Relaxed structures: P2/c ScNbO4(010) on I-42d CuInSe2(101)

3 cells of ScNbO4(010) on 2 of CuInSe2(101), with [10-1] along [11-1]; the film is strained by +4.0% and −1.8% in the plane and −0.2% along its normal. The learned potential PET-MAD placed the film on the substrate, for up to three pairs of terminations. DFT then relaxed up to 6 Å on each side of the interface, with the rest of the substrate held and the rest of the film rigid, and the same atoms of each slab alone.

The strained slab of P2/c ScNbO4(010) alone (24 Nb, 96 O and 24 Sc atoms), relaxed in r2SCAN+rVV10:
144
Lattice="-2.893 6.4874 0 -8.6791 -6.4874 0 0 0 34.56" pbc="T T F"
O -7.416 -2.125 6.643
O -3.445 -1.211 6.643
O -0.666 0.038 6.643
O -8.267 0.952 6.643
O -5.488 2.201 6.643
O -1.516 3.114 6.643
Sc -5.432 -1.668 7.18
Sc -10.254 0.495 7.179
Sc -3.504 2.657 7.179
Nb -8.806 -2.749 7.699
Nb -2.056 -0.587 7.699
Nb -6.878 1.575 7.699
O -7.773 -4.391 8.206
O -5.014 -3.269 8.206
O -9.836 -1.107 8.206
O -5.845 -0.066 8.206
O -3.086 1.056 8.206
O -3.916 4.259 8.206
O -7.44 -2.212 9.413
O -3.415 -1.121 9.412
O -0.69 -0.05 9.413
O -8.237 1.041 9.412
O -5.511 2.112 9.413
O -1.487 3.204 9.412
Nb -6.393 -3.829 9.843
Nb -4.464 0.496 9.843
Nb -2.536 4.821 9.843
Sc -7.839 -0.586 10.62
Sc -1.088 1.577 10.62
Sc -5.911 3.739 10.62
O -7.665 -4.629 10.97
O -5.12 -3.03 10.971
O -9.942 -0.868 10.97
O -5.736 -0.304 10.97
O -3.192 1.295 10.97
O -3.807 4.021 10.97
O -7.546 -1.938 12.296
O -3.311 -1.394 12.294
O -0.795 0.225 12.296
O -8.133 0.768 12.294
O -5.617 2.387 12.296
O -1.382 2.931 12.294
Sc -5.429 -1.668 12.611
Sc -10.251 0.494 12.611
Sc -3.5 2.657 12.611
Nb -8.805 -2.747 13.443
Nb -2.055 -0.585 13.443
Nb -6.876 1.578 13.443
O -7.712 -4.37 13.832
O -5.067 -3.288 13.834
O -9.889 -1.125 13.834
O -5.783 -0.045 13.832
O -3.139 1.037 13.834
O -3.854 4.28 13.832
O -7.48 -2.206 15.069
O -3.375 -1.127 15.069
O -0.729 -0.044 15.069
O -8.196 1.035 15.069
O -5.551 2.119 15.069
O -1.446 3.198 15.069
Nb -6.395 -3.829 15.458
Nb -4.467 0.495 15.458
Nb -2.538 4.82 15.458
Sc -7.843 -0.586 16.29
Sc -1.092 1.577 16.29
Sc -5.914 3.739 16.29
O -7.65 -4.64 16.606
O -5.135 -3.019 16.606
O -9.957 -0.857 16.606
O -5.721 -0.315 16.606
O -3.206 1.306 16.606
O -3.793 4.01 16.606
O -7.546 -1.938 17.956
O -3.311 -1.394 17.954
O -0.795 0.225 17.956
O -8.133 0.768 17.954
O -5.617 2.387 17.956
O -1.382 2.931 17.954
Sc -5.429 -1.668 18.271
Sc -10.251 0.494 18.271
Sc -3.5 2.657 18.271
Nb -8.805 -2.747 19.103
Nb -2.055 -0.585 19.103
Nb -6.876 1.578 19.103
O -7.712 -4.37 19.492
O -5.067 -3.288 19.494
O -9.889 -1.125 19.494
O -5.783 -0.045 19.492
O -3.139 1.037 19.494
O -3.854 4.28 19.492
O -7.48 -2.206 20.728
O -3.375 -1.127 20.729
O -0.729 -0.044 20.728
O -8.196 1.035 20.729
O -5.551 2.119 20.728
O -1.446 3.198 20.729
Nb -6.395 -3.829 21.118
Nb -4.467 0.495 21.118
Nb -2.538 4.82 21.118
Sc -7.843 -0.586 21.95
Sc -1.092 1.577 21.95
Sc -5.914 3.739 21.95
O -7.65 -4.64 22.266
O -5.135 -3.019 22.266
O -9.957 -0.857 22.266
O -5.721 -0.315 22.266
O -3.206 1.306 22.266
O -3.793 4.01 22.266
O -7.532 -1.951 23.585
O -3.328 -1.384 23.585
O -0.782 0.211 23.585
O -8.15 0.779 23.585
O -5.604 2.374 23.585
O -1.399 2.941 23.585
Sc -5.429 -1.668 23.941
Sc -10.25 0.494 23.941
Sc -3.5 2.657 23.941
Nb -8.806 -2.745 24.71
Nb -2.056 -0.583 24.71
Nb -6.878 1.58 24.71
O -7.76 -4.365 25.152
O -5.028 -3.296 25.151
O -9.849 -1.134 25.151
O -5.831 -0.04 25.152
O -3.099 1.029 25.151
O -3.902 4.285 25.152
O -7.429 -2.191 26.351
O -3.445 -1.143 26.352
O -0.679 -0.028 26.351
O -8.267 1.02 26.352
O -5.501 2.134 26.351
O -1.516 3.182 26.352
Nb -6.407 -3.833 26.861
Nb -4.478 0.492 26.861
Nb -2.549 4.816 26.861
Sc -7.855 -0.587 27.367
Sc -1.105 1.575 27.367
Sc -5.926 3.738 27.367
O -7.797 -4.452 27.92
O -5.013 -3.207 27.916
O -9.834 -1.044 27.916
O -5.869 -0.127 27.92
O -3.084 1.118 27.916
O -3.94 4.198 27.92

The interface (20 Cu, 20 In, 24 Nb, 96 O, 24 Sc and 40 Se atoms), relaxed in r2SCAN+rVV10:
224
Lattice="-2.893 6.4874 0 -8.6791 -6.4874 0 0 0 61.44" pbc="T T F"
Se -7.071 -4.429 6.68
Se -4.178 2.059 6.68
Cu -8.678 -5.808 7.453
Cu -5.785 0.68 7.453
Cu -8.384 -3.112 8.048
Cu -5.491 3.376 8.048
Se -7.375 -0.758 8.227
Se -1.589 -0.758 8.227
In -8.797 1.386 8.871
In -3.01 1.387 8.871
Se -10.034 -3.203 9.686
Se -7.141 3.284 9.686
In -5.808 -1.179 10.275
In -2.915 5.309 10.275
Se -10.117 0.802 11.078
Se -4.331 0.802 11.078
Cu -8.679 -3.834 11.57
Cu -5.786 2.654 11.57
Se -7.407 -1.889 12.217
Se -4.514 4.598 12.217
Cu -8.679 0.055 12.864
Cu -2.893 0.055 12.864
Se -7.233 1.921 13.355
Se -1.446 1.921 13.355
In -5.786 -2.544 14.159
In -2.893 3.944 14.159
Se -9.951 -0.599 14.806
Se -4.165 -0.599 14.806
In -8.679 -5.142 15.454
In -5.786 1.345 15.454
Se -7.233 -3.12 16.258
Se -4.34 3.367 16.258
Cu -8.679 -1.253 16.748
Cu -2.893 -1.253 16.748
Se -7.407 0.691 17.396
Se -1.621 0.691 17.396
Cu -5.786 -3.852 18.043
Cu -2.893 2.635 18.043
Se -10.126 -1.986 18.534
Se -4.34 -1.986 18.534
In -8.679 -6.451 19.338
In -5.786 0.037 19.338
Se -7.058 -4.506 19.985
Se -4.165 1.981 19.985
In -8.679 -2.562 20.633
In -5.786 3.925 20.633
Se -7.233 -0.54 21.436
Se -1.446 -0.54 21.436
Cu -8.679 1.327 21.927
Cu -2.893 1.327 21.927
Se -4.514 -3.216 22.575
Se -1.621 3.271 22.575
Cu -5.786 -1.272 23.222
Cu -2.893 5.216 23.222
Se -10.126 0.595 23.713
Se -4.34 0.595 23.713
In -8.679 -3.87 24.517
In -5.786 2.617 24.517
Se -7.058 -1.926 25.164
Se -4.165 4.561 25.164
In -8.679 0.018 25.811
In -2.893 0.018 25.811
Se -7.227 2.024 26.633
Se -1.427 2.017 26.612
Cu -5.761 -2.56 27.122
Cu -2.886 3.875 27.104
Se -4.499 -0.597 27.733
Se -10.281 -0.672 27.759
Cu -8.801 -5.31 28.455
Cu -5.937 1.256 28.555
Se -7.301 -3.398 28.788
Se -4.353 3.07 28.863
In -2.597 -1.146 29.486
In -8.69 -1.381 29.74
In -5.201 -3.795 30.172
Se -1.221 0.749 30.522
Se -7.005 0.435 30.587
In -2.995 2.587 31.059
Se -4.207 -1.799 31.339
Se -10.402 -1.759 31.578
O -3.38 2.537 33.225
O -7.948 -2.941 33.517
O -1.274 -0.776 33.522
O -10.109 0.62 33.534
O -6.109 1.408 33.524
O -5.368 -1.463 33.737
Sc -9.918 -3.267 33.936
Sc -3.271 -1.213 33.959
Sc -8.129 0.957 34.003
Nb -4.733 2.019 34.54
Nb -11.486 -0.089 34.561
Nb -6.676 -2.276 34.685
O -10.424 -1.741 35.05
O -3.665 0.418 35.021
O -0.965 1.554 35
O -5.743 3.683 35.024
O -5.556 -3.916 35.06
O -7.762 -0.614 35.094
O -3.365 2.618 36.194
O -8.014 -2.8 36.313
O -1.24 -0.616 36.274
O -10.142 0.44 36.295
O -6.03 1.507 36.255
O -5.297 -1.766 36.37
Nb -9.081 -1.155 36.711
Nb -2.304 0.998 36.657
Nb -7.112 3.12 36.697
Sc -7.615 -4.425 37.505
Sc -5.67 -0.102 37.498
Sc -3.75 4.224 37.464
O -10.344 -1.985 37.833
O -7.79 -0.385 37.838
O -3.564 0.194 37.806
O -1.045 1.793 37.808
O -8.38 2.318 37.826
O -5.84 3.936 37.821
O -7.9 -3.072 39.156
O -5.385 -1.453 39.157
O -10.206 0.709 39.157
O -5.971 1.253 39.156
O -3.456 2.872 39.157
O -4.043 5.578 39.156
Sc -10.018 -3.346 39.473
Sc -3.268 -1.184 39.473
Sc -8.089 0.979 39.473
Nb -6.644 -2.263 40.304
Nb -11.466 -0.1 40.304
Nb -4.715 2.062 40.304
O -5.551 -3.885 40.694
O -10.372 -1.723 40.694
O -7.728 -0.641 40.695
O -3.622 0.44 40.694
O -0.978 1.522 40.695
O -5.799 3.684 40.695
O -7.964 -2.805 41.93
O -5.319 -1.722 41.93
O -1.213 -0.643 41.93
O -10.14 0.441 41.93
O -6.035 1.52 41.93
O -3.39 2.603 41.93
Nb -9.056 -1.183 42.32
Nb -2.305 0.98 42.32
Nb -7.127 3.142 42.32
Sc -7.61 -4.426 43.152
Sc -5.681 -0.101 43.152
Sc -3.753 4.224 43.152
O -10.31 -1.993 43.468
O -7.796 -0.372 43.467
O -3.56 0.17 43.468
O -1.045 1.79 43.467
O -8.382 2.332 43.468
O -5.867 3.953 43.467
O -7.9 -3.072 44.816
O -5.385 -1.453 44.817
O -10.206 0.709 44.817
O -5.971 1.253 44.816
O -3.456 2.872 44.817
O -4.043 5.578 44.816
Sc -10.018 -3.346 45.132
Sc -3.268 -1.184 45.132
Sc -8.089 0.979 45.132
Nb -6.644 -2.263 45.964
Nb -11.466 -0.1 45.964
Nb -4.715 2.062 45.964
O -5.551 -3.885 46.353
O -10.372 -1.723 46.353
O -7.728 -0.641 46.355
O -3.622 0.44 46.353
O -0.978 1.522 46.355
O -5.799 3.684 46.355
O -7.964 -2.805 47.59
O -5.319 -1.722 47.59
O -1.213 -0.643 47.59
O -10.14 0.441 47.59
O -6.035 1.52 47.59
O -3.39 2.603 47.59
Nb -9.056 -1.183 47.979
Nb -2.305 0.98 47.979
Nb -7.127 3.142 47.979
Sc -7.61 -4.426 48.812
Sc -5.681 -0.101 48.812
Sc -3.753 4.224 48.812
O -10.31 -1.993 49.127
O -7.796 -0.372 49.127
O -3.56 0.17 49.127
O -1.045 1.79 49.127
O -8.382 2.332 49.127
O -5.867 3.953 49.127
O -7.917 -3.062 50.447
O -5.371 -1.467 50.447
O -10.193 0.696 50.447
O -5.988 1.263 50.447
O -3.442 2.858 50.447
O -4.06 5.588 50.447
Sc -10.018 -3.346 50.803
Sc -3.267 -1.184 50.803
Sc -8.089 0.979 50.803
Nb -6.645 -2.261 51.571
Nb -11.467 -0.098 51.571
Nb -4.716 2.064 51.571
O -5.599 -3.881 52.014
O -10.42 -1.718 52.014
O -7.688 -0.649 52.013
O -3.67 0.444 52.014
O -0.938 1.513 52.013
O -5.759 3.675 52.013
O -8.034 -2.821 53.213
O -5.268 -1.706 53.212
O -1.284 -0.658 53.213
O -10.09 0.456 53.212
O -6.106 1.504 53.213
O -3.34 2.619 53.212
Nb -9.067 -1.186 53.722
Nb -2.317 0.976 53.722
Nb -7.138 3.138 53.722
Sc -7.623 -4.428 54.229
Sc -5.694 -0.103 54.229
Sc -3.765 4.222 54.229
O -5.636 -3.967 54.781
O -10.458 -1.805 54.781
O -7.673 -0.56 54.778
O -3.708 0.358 54.781
O -0.922 1.603 54.778
O -5.744 3.765 54.778
